BaAlGa3O7 (P63)

This crystal was built from BaGa4O7 (P63/m; itself a constructed crystal) by replacing 25% of the Ga by Al in an ordered pattern.

Method
Structure relaxed by HSE06 in our DFT code. Relaxed separately: r2SCAN (our DFT code) and the machine-learned potential MACE-MPA-0.

Computing times, on virtual CPUs of a shared AMD EPYC server
Method | k-points | One run
HSE06 (our DFT code) | 5×5×2 | 69 s on 4 CPUs
r2SCAN (our DFT code) | 5×5×2 | 72 s on 1 CPU
TPSS (VASP) | 5×5×2 | not given
MACE-MPA-0 | n/a | under 1 s on 1 CPU
One run is the wall time to compute the 24-atom cell from scratch, at fixed geometry with those k-points, plus any analysis of its bands, orbitals and charges, which differs between methods.

Structure
{"space_group": "P63 (No. 173)", "abc_angstrom": [5.022, 5.022, 13.647], "angles": [90, 90, 120], "sites": [["O", "2a", 0, 0, 0.25], ["O", "6c", 0.3566, 0.0032, 0.0794], ["O", "6c", 0.0168, 0.3624, 0.421], ["Ga", "2a", 0, 0, 0.114], ["Ga", "2a", 0, 0, 0.3857], ["Al", "2b", 0.6667, 0.3333, 0.0056], ["Ga", "2b", 0.6667, 0.3333, 0.494], ["Ba", "2b", 0.3333, 0.6667, 0.2494]]}

Properties
Property | Method and value
Band gap (eV) | HSE06 gives 5.22, r2SCAN gives 4.12
Formation energy (eV/atom) | HSE06 gives −2.429, r2SCAN gives −2.573, MACE-MPA-0 gives −2.471
Volume per atom (Å³) | HSE06 gives 12.42, r2SCAN gives 12.43, MACE-MPA-0 gives 12.92
Bulk modulus (GPa) | HSE06 gives 152, r2SCAN gives 153, MACE-MPA-0 gives 131
Harmonic-mean electron mass (m_e) | r2SCAN gives 0.350
Shear modulus (GPa) | HSE06 gives 77, r2SCAN gives 77, MACE-MPA-0 gives 67

In HSE06 the gap is direct.

Stability
At 0 K, PBEsol in our DFT code finds no imaginary vibration at the zone centre. Its HSE06 energy of mixing from BaGa4O7 and BaAl4O7 in the P63/m structure is −6 meV/atom.